Relaxed structures: KMnCl3

In KMnCl3, a fraction x of the K atoms was replaced by Rb. Every composition used one cell of 10 atoms with 2 of these sites, and the atoms and the lattice relaxed.

KMnCl3 (P4/mbm), spin-polarized, not the ground state, relaxed in PBEsol (VASP):
{"group": "P4/mbm", "cell": {"a": 6.877, "c": 5.056}, "sites": [["Cl", "2b", 0, 0, 0.5], ["Cl", "4g", 0.1967, 0.6967, 0], ["K", "2c", 0, 0.5, 0.5], ["Mn", "2a", 0, 0, 0]]}

KMnCl3 (P4/mbm), spin-polarized, not the ground state, relaxed in BLYP (SIESTA):
{"group": "P4/mbm", "cell": {"a": 7.076, "c": 5.22}, "sites": [["Cl", "2b", 0, 0, 0.5], ["Cl", "4g", 0.1919, 0.6919, 0], ["K", "2c", 0, 0.5, 0.5], ["Mn", "2a", 0, 0, 0]]}

RbKMn2Cl6 (Cmmm), spin-polarized, relaxed in PBEsol (VASP):
{"group": "Cmmm", "cell": {"a": 9.811, "b": 9.877, "c": 5.036}, "sites": [["Cl", "4f", 0.25, 0.25, 0.5], ["Cl", "4g", 0.2093, 0, 0], ["Cl", "4i", 0, 0.2866, 0], ["K", "2d", 0, 0, 0.5], ["Mn", "4e", 0.25, 0.25, 0], ["Rb", "2c", 0, 0.5, 0.5]]}

RbKMn2Cl6 (Cmmm), spin-polarized, relaxed in BLYP (SIESTA):
{"group": "Cmmm", "cell": {"a": 10.087, "b": 10.16, "c": 5.212}, "sites": [["Cl", "4f", 0.25, 0.25, 0.5], ["Cl", "4g", 0.2017, 0, 0], ["Cl", "4i", 0, 0.2935, 0], ["K", "2d", 0, 0, 0.5], ["Mn", "4e", 0.25, 0.25, 0], ["Rb", "2c", 0, 0.5, 0.5]]}

RbMnCl3 (P4/mbm), spin-polarized, not the ground state, relaxed in PBEsol (VASP):
{"group": "P4/mbm", "cell": {"a": 7.053, "c": 4.988}, "sites": [["Cl", "2b", 0, 0, 0.5], ["Cl", "4g", 0.2466, 0.7466, 0], ["Mn", "2a", 0, 0, 0], ["Rb", "2c", 0, 0.5, 0.5]]}

RbMnCl3 (P4/mbm), spin-polarized, not the ground state, relaxed in BLYP (SIESTA):
{"group": "P4/mbm", "cell": {"a": 7.249, "c": 5.181}, "sites": [["Cl", "2b", 0, 0, 0.5], ["Cl", "4g", 0.2244, 0.7244, 0], ["Mn", "2a", 0, 0, 0], ["Rb", "2c", 0, 0.5, 0.5]]}
